Relaxed surfaces of AlSc5 (Cmcm)

Miller indices refer to the conventional cell with roughly a = 19.3 Å, b = 11.2 Å, c = 5.1 Å. A slab's termination, or an adsorbate's site, needn't be the most stable one. Unless it was free, the lattice is the bulk crystal's, which may come from another functional.

A (001) slab (8 Al and 40 Sc atoms, net moment 9.9 μB), relaxed in RPBE:
48
Lattice="11.2404 0 0 5.6202 9.793 0 0 0 22.6054" pbc="T T F"
Sc 9.429 0 7.334
Sc 6.554 4.83 7.361
Sc 12.175 4.963 7.361
Sc 3.759 0 7.456
Sc 6.54 1.707 7.523
Sc 12.228 1.737 7.484
Sc 9.318 3.383 7.5
Sc 3.698 6.41 7.5
Sc 6.608 8.056 7.484
Sc 12.16 8.086 7.523
Al 3.74 3.236 7.645
Al 9.361 6.557 7.645
Sc 1.783 0 9.988
Sc 7.533 0 9.953
Sc 10.261 1.702 9.984
Al 7.497 3.268 9.981
Sc 13.156 3.42 10.049
Sc 4.781 4.754 9.97
Sc 10.401 5.039 9.97
Sc 7.536 6.373 10.049
Al 13.117 6.525 9.981
Sc 15.881 8.091 9.984
Sc 4.602 1.627 10.065
Sc 10.222 8.166 10.065
Sc 6.639 1.627 12.54
Sc 12.259 8.166 12.54
Sc 9.457 0 12.617
Sc 0.98 1.702 12.621
Al 3.744 3.268 12.625
Sc 9.325 3.42 12.556
Sc 6.46 4.754 12.635
Sc 12.08 5.039 12.635
Sc 3.705 6.373 12.556
Al 9.364 6.525 12.625
Sc 6.6 8.091 12.621
Sc 3.707 0 12.652
Al 7.5 3.236 14.96
Al 13.12 6.557 14.96
Sc 7.481 0 15.149
Sc 4.701 1.707 15.083
Sc 10.253 1.737 15.121
Sc 13.162 3.383 15.106
Sc 7.542 6.41 15.106
Sc 4.633 8.056 15.121
Sc 10.321 8.086 15.083
Sc 4.686 4.83 15.244
Sc 10.306 4.963 15.244
Sc 1.811 0 15.271

A (001) slab with H added as an adsorbate (8 Al, 1 H and 40 Sc atoms, net moment 8.7 μB), relaxed in RPBE with the first 24 atoms held:
49
Lattice="11.2404 0 0 5.6202 9.793 0 0 0 22.6054" pbc="T T F"
Sc 9.429 0 6.084
Sc 6.554 4.83 6.111
Sc 12.175 4.963 6.111
Sc 3.759 0 6.206
Sc 12.228 1.737 6.234
Sc 9.318 3.383 6.25
Sc 3.698 6.41 6.25
Sc 6.608 8.056 6.234
Sc 6.54 1.707 6.273
Sc 12.16 8.086 6.273
Al 3.74 3.236 6.395
Al 9.361 6.557 6.395
Sc 1.783 0 8.738
Sc 7.533 0 8.703
Sc 10.261 1.702 8.734
Al 7.497 3.268 8.731
Sc 4.781 4.754 8.72
Sc 10.401 5.039 8.72
Al 13.117 6.525 8.731
Sc 15.881 8.091 8.734
Sc 4.602 1.627 8.815
Sc 13.156 3.42 8.799
Sc 7.536 6.373 8.799
Sc 10.222 8.166 8.815
Sc 6.64 1.626 11.289
Sc 9.328 3.424 11.304
Sc 3.707 6.373 11.307
Sc 12.268 8.172 11.292
Sc 9.464 0.012 11.373
Sc 0.98 1.706 11.375
Al 3.736 3.269 11.381
Sc 6.449 4.748 11.39
Sc 12.086 5.043 11.378
Al 9.367 6.529 11.375
Sc 6.599 8.084 11.362
Sc 9.334 9.789 11.396
Al 7.504 3.236 13.705
Al 13.119 6.556 13.706
Sc 4.697 1.703 13.835
Sc 10.331 8.101 13.843
Sc 7.49 0.011 13.9
Sc 10.291 1.789 13.904
Sc 13.102 3.388 13.893
Sc 7.535 6.406 13.861
Sc 4.638 8.051 13.867
Sc 4.671 4.831 13.999
Sc 10.328 4.949 13.969
Sc 7.442 9.77 13.986
H 11.256 3.343 14.967

A (001) slab with H added as an adsorbate (8 Al, 1 H and 40 Sc atoms, net moment 10.6 μB), relaxed in RPBE with the first 24 atoms held:
49
Lattice="11.2404 0 0 5.6202 9.793 0 0 0 22.6054" pbc="T T F"
Sc 9.429 0 6.084
Sc 6.554 4.83 6.111
Sc 12.175 4.963 6.111
Sc 3.759 0 6.206
Sc 12.228 1.737 6.234
Sc 9.318 3.383 6.25
Sc 3.698 6.41 6.25
Sc 6.608 8.056 6.234
Sc 6.54 1.707 6.273
Sc 12.16 8.086 6.273
Al 3.74 3.236 6.395
Al 9.361 6.557 6.395
Sc 1.783 0 8.738
Sc 7.533 0 8.703
Sc 10.261 1.702 8.734
Al 7.497 3.268 8.731
Sc 4.781 4.754 8.72
Sc 10.401 5.039 8.72
Al 13.117 6.525 8.731
Sc 15.881 8.091 8.734
Sc 4.602 1.627 8.815
Sc 13.156 3.42 8.799
Sc 7.536 6.373 8.799
Sc 10.222 8.166 8.815
Sc 6.632 1.627 11.296
Sc 9.335 3.416 11.315
Sc 3.707 6.382 11.297
Sc 12.257 8.172 11.299
Sc 9.459 0.003 11.372
Sc 12.217 1.704 11.375
Al 3.746 3.266 11.368
Sc 6.48 4.757 11.364
Sc 12.086 5.039 11.383
Al 9.367 6.524 11.373
Sc 6.589 8.077 11.373
Sc 9.325 9.782 11.4
Al 7.501 3.243 13.71
Al 13.124 6.56 13.713
Sc 4.672 1.712 13.828
Sc 10.32 8.091 13.838
Sc 7.471 0.008 13.906
Sc 10.254 1.74 13.88
Sc 1.948 3.393 13.857
Sc 4.71 4.824 13.938
Sc 7.551 6.399 13.851
Sc 15.858 8.056 13.875
Sc 10.325 4.961 13.997
Sc 7.401 9.754 13.99
H 3.756 3.254 14.904

A (001) slab with H added as an adsorbate (8 Al, 1 H and 40 Sc atoms, net moment 9.8 μB), relaxed in RPBE with the first 24 atoms held:
49
Lattice="11.2404 0 0 5.6202 9.793 0 0 0 22.6054" pbc="T T F"
Sc 9.429 0 6.084
Sc 6.554 4.83 6.111
Sc 12.175 4.963 6.111
Sc 3.759 0 6.206
Sc 12.228 1.737 6.234
Sc 9.318 3.383 6.25
Sc 3.698 6.41 6.25
Sc 6.608 8.056 6.234
Sc 6.54 1.707 6.273
Sc 12.16 8.086 6.273
Al 3.74 3.236 6.395
Al 9.361 6.557 6.395
Sc 1.783 0 8.738
Sc 7.533 0 8.703
Sc 10.261 1.702 8.734
Al 7.497 3.268 8.731
Sc 4.781 4.754 8.72
Sc 10.401 5.039 8.72
Al 13.117 6.525 8.731
Sc 15.881 8.091 8.734
Sc 4.602 1.627 8.815
Sc 13.156 3.42 8.799
Sc 7.536 6.373 8.799
Sc 10.222 8.166 8.815
Sc 9.452 0 11.316
Sc 6.65 1.626 11.28
Sc 9.339 3.403 11.31
Sc 3.718 6.39 11.31
Sc 12.271 8.167 11.28
Sc 3.716 0 11.396
Sc 0.971 1.692 11.384
Al 3.744 3.278 11.375
Sc 6.475 4.756 11.391
Sc 12.095 5.037 11.391
Al 9.364 6.515 11.375
Sc 6.591 8.101 11.384
Al 7.498 3.232 13.721
Al 13.118 6.561 13.721
Sc 4.727 1.715 13.813
Sc 10.348 8.078 13.813
Sc 7.536 0 13.936
Sc 10.198 1.634 13.929
Sc 13.166 3.371 13.855
Sc 7.545 6.422 13.855
Sc 15.819 8.159 13.929
Sc 1.887 0 14.02
Sc 4.676 4.868 13.973
Sc 10.296 4.925 13.973
H 9.35 0 14.987

A (001) slab with S added as an adsorbate (8 Al, 1 S and 40 Sc atoms, net moment 9.4 μB), relaxed in RPBE with the first 24 atoms held:
49
Lattice="11.2404 0 0 5.6202 9.793 0 0 0 22.6054" pbc="T T F"
Sc 9.429 0 6.084
Sc 6.554 4.83 6.111
Sc 12.175 4.963 6.111
Sc 3.759 0 6.206
Sc 12.228 1.737 6.234
Sc 9.318 3.383 6.25
Sc 3.698 6.41 6.25
Sc 6.608 8.056 6.234
Sc 6.54 1.707 6.273
Sc 12.16 8.086 6.273
Al 3.74 3.236 6.395
Al 9.361 6.557 6.395
Sc 1.783 0 8.738
Sc 7.533 0 8.703
Sc 10.261 1.702 8.734
Al 7.497 3.268 8.731
Sc 4.781 4.754 8.72
Sc 10.401 5.039 8.72
Al 13.117 6.525 8.731
Sc 15.881 8.091 8.734
Sc 4.602 1.627 8.815
Sc 13.156 3.42 8.799
Sc 7.536 6.373 8.799
Sc 10.222 8.166 8.815
Sc 6.667 1.621 11.285
Sc 9.33 3.423 11.284
Sc 3.703 6.358 11.324
Sc 12.27 8.178 11.268
Sc 15.088 9.781 11.345
Sc 0.983 1.708 11.376
Al 3.745 3.264 11.394
Sc 6.449 4.749 11.41
Sc 12.049 5.064 11.396
Al 9.351 6.52 11.367
Sc 6.596 8.088 11.365
Sc 9.334 9.787 11.415
Al 7.536 3.239 13.682
Al 13.119 6.591 13.687
Sc 10.231 1.726 13.838
Sc 10.354 8.051 13.808
Sc 4.745 1.685 13.858
Sc 13.126 3.408 13.887
Sc 7.539 6.454 13.852
Sc 4.651 8.073 13.873
Sc 13.131 9.751 13.884
Sc 10.229 4.924 13.995
Sc 7.421 9.782 13.971
Sc 4.691 4.838 14.083
S 3.656 3.079 15.624

A (001) slab with S added as an adsorbate (8 Al, 1 S and 40 Sc atoms, net moment 7.5 μB), relaxed in RPBE with the first 24 atoms held:
49
Lattice="11.2404 0 0 5.6202 9.793 0 0 0 22.6054" pbc="T T F"
Sc 9.429 0 6.084
Sc 6.554 4.83 6.111
Sc 12.175 4.963 6.111
Sc 3.759 0 6.206
Sc 12.228 1.737 6.234
Sc 9.318 3.383 6.25
Sc 3.698 6.41 6.25
Sc 6.608 8.056 6.234
Sc 6.54 1.707 6.273
Sc 12.16 8.086 6.273
Al 3.74 3.236 6.395
Al 9.361 6.557 6.395
Sc 1.783 0 8.738
Sc 7.533 0 8.703
Sc 10.261 1.702 8.734
Al 7.497 3.268 8.731
Sc 4.781 4.754 8.72
Sc 10.401 5.039 8.72
Al 13.117 6.525 8.731
Sc 15.881 8.091 8.734
Sc 4.602 1.627 8.815
Sc 13.156 3.42 8.799
Sc 7.536 6.373 8.799
Sc 10.222 8.166 8.815
Sc 6.653 1.619 11.283
Sc 9.332 3.436 11.34
Sc 3.702 6.356 11.303
Sc 12.266 8.168 11.269
Sc 12.217 1.712 11.384
Al 3.754 3.263 11.366
Sc 6.453 4.743 11.366
Sc 12.061 5.048 11.415
Al 9.363 6.534 11.371
Sc 6.603 8.084 11.361
Sc 9.327 9.783 11.399
Sc 15.082 9.789 11.369
Al 7.485 3.221 13.681
Al 13.134 6.579 13.677
Sc 4.731 1.689 13.82
Sc 7.554 6.41 13.837
Sc 10.324 8.092 13.827
Sc 13.167 3.399 13.929
Sc 4.64 8.022 13.853
Sc 13.094 9.752 13.888
Sc 10.237 1.745 13.956
Sc 4.753 4.804 13.991
Sc 7.446 9.759 13.984
Sc 10.361 4.911 14.128
S 11.381 3.167 15.682

A (001) slab with S added as an adsorbate (8 Al, 1 S and 40 Sc atoms, net moment 9.2 μB), relaxed in RPBE with the first 24 atoms held:
49
Lattice="11.2404 0 0 5.6202 9.793 0 0 0 22.6054" pbc="T T F"
Sc 9.429 0 6.084
Sc 6.554 4.83 6.111
Sc 12.175 4.963 6.111
Sc 3.759 0 6.206
Sc 12.228 1.737 6.234
Sc 9.318 3.383 6.25
Sc 3.698 6.41 6.25
Sc 6.608 8.056 6.234
Sc 6.54 1.707 6.273
Sc 12.16 8.086 6.273
Al 3.74 3.236 6.395
Al 9.361 6.557 6.395
Sc 1.783 0 8.738
Sc 7.533 0 8.703
Sc 10.261 1.702 8.734
Al 7.497 3.268 8.731
Sc 4.781 4.754 8.72
Sc 10.401 5.039 8.72
Al 13.117 6.525 8.731
Sc 15.881 8.091 8.734
Sc 4.602 1.627 8.815
Sc 13.156 3.42 8.799
Sc 7.536 6.373 8.799
Sc 10.222 8.166 8.815
Sc 9.455 0 11.323
Sc 6.665 1.609 11.322
Sc 9.324 3.438 11.309
Sc 3.704 6.357 11.309
Sc 12.284 8.185 11.324
Sc 3.7 0 11.396
Sc 12.207 1.697 11.396
Al 3.749 3.263 11.366
Sc 6.453 4.744 11.365
Sc 12.075 5.049 11.363
Al 9.371 6.532 11.366
Sc 6.587 8.097 11.396
Al 7.488 3.257 13.69
Al 13.109 6.536 13.69
Sc 4.688 1.68 13.823
Sc 13.181 3.413 13.824
Sc 7.561 6.381 13.824
Sc 10.308 8.117 13.825
Sc 10.222 1.738 13.94
Sc 15.842 8.057 13.94
Sc 1.832 0.001 13.998
Sc 4.734 4.794 13.981
Sc 10.356 5.002 13.979
Sc 7.548 0.001 14.088
S 9.628 0.001 15.646
